Relaxed surfaces of Y3Ga5O12 (Ia-3d)

Miller indices refer to the conventional cell with roughly a = 12.3 Å. A slab's termination, or an adsorbate's site, needn't be the most stable one. Unless it was free, the lattice is the bulk crystal's, which may come from another functional.

A (110) slab (40 Ga, 96 O and 24 Y atoms), relaxed in r2SCAN with the first 84 atoms held:
160
Lattice="10.6366 0 0 -3.5455 10.0283 0 0 0 32.6695" pbc="T T F"
O 6.578 1.365 11.992
O 5.832 8.663 11.992
O 9.377 1.305 12.096
O 3.032 8.723 12.096
O 4.413 3.57 12.336
O 7.997 6.458 12.336
Y 2.659 1.88 12.359
Ga 6.205 3.134 12.359
Ga 6.205 6.894 12.359
Y -0.886 8.148 12.359
O 4.059 0.06 12.815
O -2.286 9.969 12.815
O -1.297 4.263 13.055
O 3.069 5.766 13.055
Y 7.977 0 13.444
Ga -0.886 2.507 13.444
Y 0.886 5.014 13.444
Ga 2.659 7.521 13.444
O 0.906 2.705 13.834
O 0.867 7.323 13.834
O 6.615 3.674 14.074
O 5.794 6.354 14.074
Ga 4.432 0.627 14.53
Y 4.432 4.387 14.53
Y 7.977 5.641 14.53
Ga -2.659 9.402 14.53
O 3.423 2.171 14.553
O -1.65 7.857 14.553
O 8.741 1.755 14.793
O 3.668 8.273 14.793
O 6.224 0.865 14.897
O 6.185 9.163 14.897
O 2.249 4.426 15.376
O -0.476 5.602 15.376
Ga 1.773 2.507 15.616
Ga 7.091 2.507 15.616
Ga 0 7.521 15.616
Ga 5.318 7.521 15.616
O 1.297 0.588 15.856
O 0.476 9.44 15.856
O 7.958 4.149 16.335
O 4.451 5.879 16.335
O 5.441 3.259 16.438
O 6.969 6.769 16.438
Y 9.75 0.627 16.701
O 0.122 2.843 16.678
Ga -0.886 4.387 16.701
Ga 2.659 5.641 16.701
O 1.65 7.185 16.678
Y 2.659 9.402 16.701
O 7.567 1.34 17.157
O 4.842 8.689 17.157
O 2.64 2.309 17.397
O -0.867 7.72 17.397
Y 2.659 0 17.787
Ga 4.432 2.507 17.787
Y 6.205 5.014 17.787
Ga -2.659 7.521 17.787
O 4.842 0.751 18.176
O -3.069 9.277 18.176
O -0.513 4.954 18.416
O 2.286 5.074 18.416
O 9.77 1.444 18.895
Ga 7.977 1.88 18.872
Y 0.886 3.134 18.872
Y 0.886 6.894 18.872
Ga 4.432 8.148 18.872
O 2.64 8.584 18.895
O 4.805 3.709 19.136
O 7.605 6.319 19.136
O 7.605 3.649 19.239
O 4.805 6.379 19.239
O 1.65 1.088 19.718
O 0.122 8.94 19.718
Ga 0 0 19.958
Ga 5.318 0 19.958
Ga -1.773 5.014 19.958
Ga 3.546 5.014 19.958
O 6.969 1.088 20.198
O 5.441 8.94 20.198
O 2.286 3.649 20.677
O -0.513 6.379 20.677
O -0.513 3.709 20.781
O 2.286 6.319 20.781
O 1.102 0.787 7.452
O 4.477 0.643 7.923
O -1.527 8.114 7.923
O 9.096 2.402 7.997
Ga 10.182 0.995 8.129
O 3.002 7.849 8.075
Y -0.795 4.49 8.224
Y 2.608 5.525 8.164
O 1.285 3.734 8.438
O 0.57 6.208 8.418
Ga 2.018 9.307 8.494
O 6.1 7.124 8.849
Y -1.078 9.959 8.843
O 6.44 2.823 8.856
Ga 4.733 2.235 9.003
O 4.097 4.083 9.036
Ga 7.909 7.49 9.058
O 8.362 5.657 9.446
Y 6.181 4.95 9.463
O 9.471 0.072 9.598
O 6.689 0.025 9.766
Y 4.477 8.17 9.986
Y 8.033 1.896 10.074
Ga 0.977 3.124 10.13
Ga 0.897 6.871 10.076
O 0.798 8.714 10.144
O 2.701 6.297 10.22
O -0.808 3.642 10.291
O 1.238 1.351 10.508
O 4.071 1.376 10.509
O -2.278 8.665 10.511
O 7.286 3.946 11.145
O 5.131 6.03 11.121
Ga 5.357 0.069 11.295
Ga -1.731 5.027 11.305
Ga -3.534 10.001 11.26
Ga 3.505 5.012 11.377
O 1.922 3.906 11.517
O -0.102 6.196 11.476
Ga 2.733 1.872 21.001
Y 6.149 3.155 21.045
Y 6.252 6.841 21.027
Ga -0.951 8.137 20.963
O -2.737 8.586 20.991
O 4.475 1.413 21.068
O 4.809 4.986 21.54
O 7.668 5.078 21.564
O 10.206 0.772 21.765
O 2.286 9.296 21.76
Ga 9.724 2.529 22.075
Ga 2.717 7.533 22.074
Y 0.782 5.206 22.221
Y 7.978 0.023 22.257
O 7.941 2.354 22.348
O 4.507 7.705 22.388
O -0.604 8.759 22.614
O 2.343 1.312 22.883
Y -2.765 9.418 23.107
O 5.219 2.957 23.34
O 7.213 7.153 23.271
Y 4.595 0.421 23.374
O 0.117 3.229 23.435
Ga 4.465 4.676 23.395
Ga 8.096 5.486 23.404
O 1.622 6.945 23.378
Ga 1.833 2.838 23.649
O 2.641 4.378 23.606
O -0.8 6.045 23.669
O 6.673 0.795 24.017
Ga 6.97 2.603 24.008
Ga 5.494 7.51 24.026
O 5.879 9.304 24.012
Ga 0.053 7.651 24.052
O 7.644 4.161 24.549
O 4.925 5.93 24.607
O 0.238 9.187 24.95

A (321) slab (80 Ga, 192 O and 48 Y atoms), relaxed in r2SCAN with the first 137 atoms held:
320
Lattice="10.6366 0 0 -3.5455 26.5324 0 0 0 29.7345" pbc="T T F"
O -1.297 17.344 11.91
O 7.214 19.393 11.961
O 1.297 21.955 12.198
O 0.122 24.355 12.237
O 1.65 6.635 12.401
O 6.185 3.973 12.453
O 2.286 9.369 12.469
O -0.513 9.459 12.547
Y 9.75 0.237 12.574
Ga 7.977 3.553 12.574
Ga 2.659 13.503 12.574
Y 0.886 16.82 12.574
O 4.022 20.843 12.583
O 4.805 10.872 12.819
O 7.605 10.984 12.78
O -0.476 14.812 12.787
O 6.969 6.793 12.855
O 4.451 13.818 12.877
Y 4.432 2.369 12.984
Ga 0 5.686 12.984
Ga 5.318 5.686 12.984
Y 6.205 9.002 12.984
Y 7.977 15.635 12.984
Ga -1.773 18.952 12.984
Ga 3.546 18.952 12.984
Y -0.886 22.268 12.984
O 5.832 0.499 13.149
O 3.668 4.578 13.113
O 2.64 24.085 13.091
O 3.032 0.387 13.188
O -3.069 23.091 13.182
O 0.513 1.912 13.421
Ga 2.659 7.818 13.394
Y 0.886 11.134 13.394
O 3.069 17.06 13.385
Y 6.205 21.084 13.394
Ga 4.432 24.4 13.394
O 8.35 2.002 13.499
O 4.451 7.398 13.516
O 8.986 4.736 13.567
O 6.969 13.548 13.731
O 5.794 15.948 13.77
O -0.122 18.51 14.008
O 1.65 13.234 14.094
O 5.196 18.982 14.098
O -2.249 20.559 14.059
Ga -0.886 8.765 14.215
Ga 7.977 12.082 14.215
O 7.997 17.635 14.201
Y 2.659 22.031 14.215
Y 0.886 25.348 14.215
O 4.842 22.869 14.337
O 4.805 25.977 14.275
O -0.476 6.979 14.422
O -3.032 25.955 14.393
O 0.867 4.669 14.461
O -0.867 12.427 14.483
Ga 1.773 0.948 14.625
Ga 7.091 0.948 14.625
Ga 2.659 4.264 14.625
O 7.958 8.705 14.648
Ga 4.432 10.897 14.625
Ga 0 14.214 14.625
Ga 5.318 14.214 14.625
Ga 6.205 17.53 14.625
O 2.678 19.722 14.603
Ga -2.659 24.163 14.625
O 0.867 16.001 14.767
O 0.476 21.449 14.829
O -0.867 23.759 14.79
O 3.032 2.473 14.858
O 5.794 5.559 14.914
O 5.832 2.45 14.975
Y 9.75 3.08 15.036
Y 7.977 6.396 15.036
O 2.64 10.792 15.05
Ga 2.659 16.346 15.036
Ga 0.886 19.662 15.036
O 2.249 7.868 15.192
O 5.441 9.446 15.152
O 0.122 9.917 15.243
O -1.65 15.194 15.156
O 4.842 12.479 15.48
O 3.668 14.879 15.519
O 6.185 21.03 15.735
O 1.65 23.692 15.683
O 2.286 26.426 15.752
O -0.513 26.516 15.83
Ga 6.205 4.027 15.856
Y 4.432 7.344 15.856
O 7.567 11.368 15.866
Y -0.886 17.293 15.856
Ga -2.659 20.61 15.856
O 8.35 1.396 16.102
O 0.513 1.509 16.063
O 3.069 5.336 16.069
O 6.969 23.849 16.137
O 7.997 4.342 16.159
Y 0.886 6.159 16.267
Ga 1.773 9.476 16.267
Ga 7.091 9.476 16.267
Y 2.659 12.792 16.267
Y 4.432 19.426 16.267
Ga 0 22.742 16.267
Ga 5.318 22.742 16.267
Y 6.205 26.059 16.267
O 6.185 14.61 16.374
O 5.832 17.556 16.432
O 3.668 21.635 16.396
O 0.476 13.615 16.464
O 3.032 17.443 16.471
Y 4.432 1.658 16.677
O 6.615 7.584 16.668
Y -0.886 11.608 16.677
Ga 7.977 14.924 16.677
O 0.513 18.968 16.703
Ga 2.659 24.874 16.677
O -2.286 19.058 16.782
O -1.65 21.792 16.85
O 4.451 24.454 16.798
O -0.122 4.072 17.014
O 9.34 6.472 17.053
O 3.423 9.034 17.29
O 1.297 11.084 17.341
O 5.196 3.758 17.377
O 8.741 9.506 17.381
Ga 0.886 2.606 17.498
O 0.906 8.159 17.484
Y 6.205 12.556 17.498
Y 4.432 15.872 17.498
Ga -0.886 25.822 17.498
O 8.388 13.393 17.62
O 8.35 16.502 17.558
O 0.513 16.479 17.675
O 0.867 21.726 17.743
O -0.476 24.035 17.704
O 2.678 2.951 17.766
O 4.149 22.862 7.701
Y 7.765 17.646 7.922
O 4.181 18.357 7.856
Ga -0.163 19.973 7.905
Ga 6.264 1.159 8.049
Ga 4.46 16.477 7.99
O 6.48 21.024 8.027
O 2.97 25.894 7.997
O 4.476 1.163 8.117
O 6.247 16.078 8.191
Ga 5.832 22.706 8.221
Ga 1.003 3.269 8.444
Ga 5.217 19.762 8.43
O -1.284 24.727 8.374
O 1.926 1.771 8.522
O 9.851 3.118 8.514
O -1.231 21.443 8.504
O 5.502 7.984 8.597
O 9.395 0.167 8.728
O 7.259 2.441 8.659
Y 2.434 22.039 8.666
Y 0.789 25.609 8.768
O 2.592 13.52 8.929
O 1.193 4.92 9.027
O -2.044 16.162 9.133
O -1.387 18.763 9.107
Ga -1.003 23.146 9.192
Y -2.682 26.442 9.213
O 6.559 18.793 9.33
O 6.459 23.954 9.321
O 4.073 3.866 9.388
O 3.296 16.23 9.392
Y 6.301 9.683 9.49
O 1.236 20.2 9.474
O 0.872 23.319 9.472
Y 4.465 25.242 9.536
Ga 8.909 1.847 9.585
Ga 3.592 2.088 9.636
Ga 4.153 13.039 9.565
O 3.936 20.458 9.558
Y 0.925 11.619 9.782
O 0.193 14.042 9.816
Ga 1.755 15.019 9.805
Ga 7.016 15.227 9.828
Y 2.666 18.393 9.763
Y 9.693 4.924 9.915
O 7.654 5.805 9.925
O 2.649 7.181 9.946
O -0.4 9.92 9.888
O 2.336 10.086 9.909
Ga 4.446 7.439 9.955
Y 6.128 4.132 10.099
O 4.862 11.507 10.065
O 0.896 16.879 10.105
Ga -0.898 17.249 10.108
Y -2.569 20.642 10.095
O 3.059 0.104 10.192
O 7.628 11.371 10.213
O 5.382 14.266 10.207
O 3.328 22.979 10.434
O 2.227 25.413 10.558
O -0.054 1.42 10.76
O 5.25 1.899 10.805
O 8.4 3.32 10.809
Y 2.705 5.107 10.81
Y 0.993 8.349 10.821
O -1.917 22.708 10.784
O 8.018 0.475 10.933
O 4.898 5.923 11.019
O 7.653 8.814 11.049
Ga 4.401 21.627 10.985
O 4.884 8.988 11.056
O 7.98 14.215 11.104
Ga 6.179 18.235 11.07
O 6.219 21.803 11.109
Ga 8.933 10.35 11.218
O 6.573 16.469 11.214
O 2.703 2.659 11.327
Ga 7.969 6.995 11.283
Ga 3.541 10.325 11.332
Ga -0.848 13.722 11.291
O 4.37 18.169 11.333
Ga 0.887 20.38 11.316
Ga 7.076 23.682 11.307
Ga 6.251 0.502 11.376
O -0.813 6.71 11.379
Ga 1.763 23.77 11.384
O -2.705 25.41 11.365
O 0.452 4.357 11.609
O -0.433 11.992 11.618
O 2.371 12.026 11.6
O 2.287 15.093 11.64
Y 6.346 12.4 11.669
O -0.908 20.242 11.726
Ga 0.946 2.608 11.782
O 1.89 18.91 11.85
O 5.437 24.555 11.846
Ga -0.937 25.853 11.763
Y 4.449 15.815 11.882
Ga 7.939 1.455 17.89
O 6.128 10.362 17.852
Ga 1.805 17.904 17.938
Ga 2.651 21.373 17.89
Ga 3.555 4.777 17.955
Ga 8.833 4.826 17.973
Ga -0.882 8.028 18.037
O 2.671 14.432 17.975
Ga 0.822 14.647 17.973
Ga 7.134 18.012 17.953
O -2.68 25.712 18.005
O 4.423 6.551 18.066
O 4.063 12.049 18.109
O 5.818 19.446 18.186
O 3.025 19.591 18.2
O 5.799 22.524 18.205
Y -2.712 23.505 18.234
O 6.164 1.288 18.328
Y -0.926 20.046 18.316
O 1.877 5.68 18.396
Ga 6.227 6.847 18.373
O 5.432 26.465 18.439
Ga 4.271 10.144 18.489
O 2.286 24.84 18.46
O 3.631 0.327 18.604
O 8.374 2.996 18.715
O 7.138 5.364 18.823
O 0.456 1.864 19.112
Y 2.69 7.771 19.147
O 5.876 16.938 19.13
O 3.104 17.097 19.058
Ga 6.306 20.981 19.067
Ga 1.299 11.207 19.237
O -0.589 11.53 19.157
O 5.071 14.309 19.244
Y 4.415 24.608 19.25
Ga 3.419 13.3 19.317
O -2.201 18.482 19.287
Y 7.818 9.944 19.434
Ga -1.616 13.074 19.422
O -0.381 14.498 19.353
O -2.552 21.401 19.419
Y 0.893 23.445 19.399
Y -1.085 16.625 19.507
O 0.591 18.657 19.523
O 2.938 22.321 19.49
Y 6.07 3.446 19.608
O 9.832 5.069 19.6
O 2.613 10.001 19.626
Ga 10.613 0.115 19.667
Ga 5.268 0.19 19.721
O 4.038 4.2 19.719
O 6.213 8.279 19.652
O 9.208 8.388 19.71
O 7.422 12.221 19.694
O 4.872 8.85 19.824
Y 4.377 18.596 19.778
Ga 6.404 15.328 19.897
Ga 0.961 5.427 20.045
Y 2.749 2.464 20.061
O 1.938 12.755 20.095
O 6.617 24.506 20.061
O -1.277 23.714 20.227
Y 9.768 3.111 20.534
O 8.018 15.362 20.493
O 3.39 26.11 20.549
O 4.768 1.711 20.625
Ga 1.204 19.946 20.607
O 5.351 20.563 20.572
O -0.022 21.289 20.645
Ga -0.852 25.487 20.748
O 1.531 0.206 20.837
O 1.526 6.975 20.758
O 0.885 25.203 20.752
O 1.21 3.801 20.934
Ga 3.891 21.599 20.92
Ga -1.71 22.068 20.964
O 9.56 0.8 21.093
Ga 7.776 1.002 21.2
O 7.558 2.746 21.327
O 2.843 20.05 21.274
O 4.596 23.189 21.486
Ga 6.39 23.388 21.462
O -2.962 22.411 22.215

A (411) slab (80 Ga, 192 O and 48 Y atoms), relaxed in r2SCAN with the first 124 atoms held:
320
Lattice="17.3695 0 0 -8.6848 18.4232 0 0 0 28.0666" pbc="T T F"
Y -2.171 7.676 11.862
Y 6.514 7.676 11.862
Ga -2.171 16.888 11.862
Ga 6.514 16.888 11.862
O 2.561 4.455 11.992
O 7.143 1.799 12.132
O 8.445 9.147 12.057
O -5.165 11.802 12.052
Ga -1.086 4.094 12.224
Y 7.599 4.094 12.224
O -0.719 9.599 12.217
Y -3.257 13.306 12.224
Ga 5.428 13.306 12.224
O 11.486 6.346 12.301
O 5.405 11.462 12.292
O 9.507 12.536 12.311
O 12.308 0.84 12.377
O 4.102 1.292 12.537
O -1.782 15.218 12.541
O 1.063 16.009 12.46
Ga 4.342 5.118 12.586
Ga 13.027 5.118 12.586
O 4.583 8.943 12.635
O 1.782 13.441 12.631
Ga 0 14.329 12.586
Ga 8.685 14.329 12.586
O -1.063 12.65 12.711
O -3.623 9.395 12.795
O 14.569 3.89 12.871
Y 1.086 6.141 12.948
Ga 9.77 6.141 12.948
Ga -5.428 15.353 12.948
Y 3.257 15.353 12.948
O 7.862 16.122 12.86
O -5.405 17.196 12.88
O 9.404 0.636 12.955
O 1.542 8.436 13.04
O 0.24 1.088 13.114
O 5.165 16.856 13.12
O 6.124 5.78 13.179
Y 2.171 2.559 13.31
Y 10.856 2.559 13.31
Ga 2.171 11.77 13.31
Ga 10.856 11.77 13.31
O -2.561 17.761 13.44
O 0.24 4.03 13.505
O 13.85 6.685 13.499
O 10.226 15.105 13.58
O 14.569 1.228 13.748
O 9.404 4.481 13.665
O 3.28 6.345 13.739
Ga 3.257 8.188 13.671
Y 11.942 8.188 13.671
Y -7.599 17.4 13.671
Ga 1.086 17.4 13.671
O -0.823 7.419 13.759
O 5.061 14.146 13.825
O 7.622 10.891 13.908
Ga 4.342 0 14.033
Ga 13.027 0 14.033
Ga 0 9.212 14.033
Ga 8.685 9.212 14.033
O 10.467 10.1 13.988
O -4.102 14.597 13.984
O 4.102 3.826 14.082
O 6.903 8.323 14.078
O 12.308 4.277 14.242
O 9.747 7.532 14.159
O 0.823 11.004 14.308
O -3.28 12.078 14.327
O 2.801 17.195 14.319
Y 7.599 1.024 14.395
Ga 16.284 1.024 14.395
Ga -3.257 10.235 14.395
Y 5.428 10.235 14.395
O 7.966 13.942 14.402
O 7.143 3.318 14.487
O 2.561 0.663 14.627
O 3.52 11.739 14.568
O -0.24 14.393 14.562
Ga -2.171 6.653 14.757
Ga 6.514 6.653 14.757
Y -2.171 15.864 14.757
Y 6.514 15.864 14.757
O 12.205 1.567 14.947
O 11.245 12.643 14.887
O -1.542 9.987 15.027
O -0.24 17.336 14.952
Ga 5.428 3.071 15.119
Y 14.113 3.071 15.119
Y -1.086 12.282 15.119
Ga 7.599 12.282 15.119
O 7.966 17.787 15.112
O 5.405 1.227 15.187
O 9.507 2.301 15.206
O 2.801 14.534 15.196
O 3.623 9.028 15.272
O -1.782 4.982 15.436
O 1.063 5.774 15.355
O 12.787 9.48 15.432
O 1.782 3.206 15.526
Ga 0 4.094 15.481
Ga 8.685 4.094 15.481
Ga -4.342 13.306 15.481
Ga 4.342 13.306 15.481
O -4.102 17.131 15.53
O -1.063 2.414 15.606
O 5.061 17.583 15.689
Y 3.257 5.118 15.843
Ga 11.942 5.118 15.843
O 7.862 5.887 15.755
O 11.964 6.961 15.775
O 0.719 8.824 15.85
O 5.884 12.078 15.766
Ga 1.086 14.329 15.843
Y 9.77 14.329 15.843
O -7.143 16.624 15.935
O 5.165 6.621 16.015
O 8.925 9.276 16.009
O -2.561 13.968 16.074
Ga 2.171 1.535 16.204
Ga 10.856 1.535 16.204
Y 2.171 10.747 16.204
Y 10.856 10.747 16.204
O 6.347 3.713 7.693
O 16.116 1.245 7.812
O -1.535 13.089 8.046
O 3.829 6.401 8.428
O 13.485 6.619 8.367
O 9.069 12.878 8.48
Ga 8.265 11.241 8.568
O 5.338 14.241 8.595
O -1.442 5.454 8.712
O -0.853 16.189 8.739
Ga 7.543 3.076 8.758
Y -0.953 3.185 8.845
Y -3.436 12.455 8.781
O -5.115 13.856 8.803
O 8.285 16.405 8.84
O -0.214 1.013 8.884
Ga -2.514 7.696 8.93
Ga 7.074 8.99 8.974
Ga 5.084 12.53 9.033
Y 5.206 4.939 9.15
Y 6.707 17.966 9.052
Y -2.013 18.055 9.129
O 3.65 3.528 9.249
Ga -1.212 14.421 9.199
O 2.485 14.756 9.235
O 8.003 1.435 9.284
Ga 14.19 5.119 9.323
O 14.255 3.338 9.424
O 7.142 7.216 9.45
Y 7.573 14.358 9.4
O 0.787 4.366 9.487
O -5.082 11.117 9.492
O 6.776 12.055 9.461
O -5.85 16.613 9.51
O 10.561 5.334 9.565
O 9.839 7.793 9.609
O 3.777 11.532 9.571
O -0.893 7.855 9.705
O 13.44 0.503 9.783
Ga 0.019 6.063 9.814
Ga 8.748 6.23 9.809
Ga 4.205 15.246 9.833
O 5.129 1.006 9.949
O 7.899 4.497 9.882
Ga -4.516 15.278 9.864
Ga 3.327 7.139 9.975
Ga -7.619 16.388 9.952
Y 11.954 7.187 10.092
O 3.231 8.952 10.128
O 9.298 10.81 10.11
Y 10.82 12.744 10.109
O -2.861 14.213 10.126
Y 1.042 16.296 10.087
O 10.25 0.113 10.227
O -3.519 8.651 10.153
O 0.371 11.259 10.249
Ga 2.252 3.63 10.312
Y 1.975 12.823 10.348
O 5.962 16.088 10.268
Ga 10.746 3.885 10.534
O 6.133 9.555 10.496
O -3.465 16.847 10.508
O 1.507 6.934 10.602
O 0.112 14.256 10.589
O 9.38 14.732 10.745
Ga 9.803 9.187 10.809
O -2.753 11.471 10.814
Y -5.36 18.392 10.791
Ga 3.304 18.376 10.751
O 13.742 5.943 10.94
Y 1.196 9.279 10.875
O -0.837 17.729 10.945
O 1.781 1.904 11.008
O -1.023 2.66 11.049
O 3.294 16.541 10.953
Ga 8.778 1.014 11.097
O 4.639 6.401 11.107
Ga 4.302 10.19 11.07
Ga -4.369 10.305 11.057
O 15.718 0.12 11.186
Ga 0.075 1.026 11.219
O 4.08 13.951 11.223
O -7.623 17.777 11.228
Ga 5.428 2.033 11.438
Y 14.076 2.025 11.357
O 9.571 2.814 11.37
O 5.462 3.869 11.432
O 11.515 8.987 11.438
Ga -1.023 11.277 11.426
O -5.153 14.444 11.428
O 12.182 3.583 11.596
O -0.767 5.78 11.555
Y 7.595 11.271 11.625
O 7.134 13.615 11.628
O 8.445 6.25 11.699
O 2.59 10.905 11.775
O -2.489 7.526 16.334
O 10.238 4.779 16.438
O 8.949 12.244 16.389
Ga 1.099 7.161 16.535
O 0.716 12.644 16.526
O 5.188 14.875 16.455
Ga -5.42 16.394 16.544
Y 3.213 16.433 16.451
Y 9.649 7.09 16.636
O 5.835 9.47 16.645
O 5.088 3.937 16.657
O -5.453 14.546 16.691
O 7.866 15.587 16.733
O 7.582 0.669 16.833
O 13.247 4.384 16.853
Ga 13.115 8.124 16.945
Ga -0.105 17.414 16.946
Ga 8.586 17.452 16.94
O 1.755 18.254 16.876
Ga 4.431 8.127 16.963
O -4.593 12.057 17.003
O -1.891 16.491 17.042
O 0.833 0.71 17.139
O 14.046 1.811 17.14
O 3.589 12.489 17.122
O 1.086 15.692 17.051
Y 5.42 0.121 17.198
O 2.772 6.944 17.245
Y -1.149 9.176 17.18
Ga 14.162 0.016 17.253
O 7.97 3.645 17.251
Ga 7.552 9.187 17.307
O -0.142 4.17 17.51
Ga 6.608 14.523 17.494
O 3.436 1.464 17.581
O -1.555 11.585 17.567
O 11.436 9.044 17.724
Ga -2.212 14.776 17.726
O 11.383 2.168 17.896
O -0.124 7.27 17.898
O 7.935 7.564 17.919
O -3.204 9.442 17.948
O 3.413 9.723 17.906
O 7.155 18.269 17.884
Y 16.241 2.168 17.967
O 2.849 4.184 18.018
Y 6.621 5.765 18.025
Ga -3.283 11.228 18.043
Ga 7.561 2.093 18.119
Y -2.059 5.628 18.057
Y 5.365 11.245 18.102
O -5.019 17.201 18.237
Ga 4.536 3.221 18.275
Ga 13.066 3.15 18.269
O 0.712 10.456 18.261
Ga 8.589 12.154 18.253
Ga 0.047 12.376 18.293
O 9.654 13.946 18.318
O 13.425 6.886 18.423
O 4.197 17.628 18.355
O 7.556 10.648 18.456
O 6.949 13.152 18.513
O 5.792 1.825 18.586
O 10.437 6.349 18.624
O 5.025 7.38 18.6
O 10.376 11.484 18.621
Y 9.736 4.129 18.695
Y -5.472 13.313 18.704
O -0.82 14.088 18.665
Ga 1.196 3.963 18.799
O 3.271 14.982 18.79
O -7.993 17.11 18.838
O 0.129 17.36 18.835
O 14.815 3.549 18.867
Ga 3.173 13.056 18.888
O -3.631 14.627 18.904
Y 1.979 0.526 18.967
Ga 12.094 5.928 19.03
Ga 2.014 9.389 18.987
Ga 11.671 10.22 19.019
Y 10.341 0.448 19.117
Ga 9.869 15.487 19.206
O 8.931 1.997 19.324
O 5.049 4.638 19.344
Y 3.473 6.118 19.325
Y 0.877 15.37 19.267
O 0.821 2.249 19.396
O 1.401 13.104 19.35
O 12.003 4.186 19.488
O 8.072 5.122 19.484
O -4.441 11.407 19.58
Ga 3.711 16.492 19.644
Ga -4.428 16.107 19.7
Ga 0.275 6.812 19.76
O 4.336 12.06 19.766
O 1.4 5.359 19.956
O -1.413 6.37 19.977
O 1.739 8.004 20.043
O -5.998 15.108 20.121
O 2.29 17.065 20.494
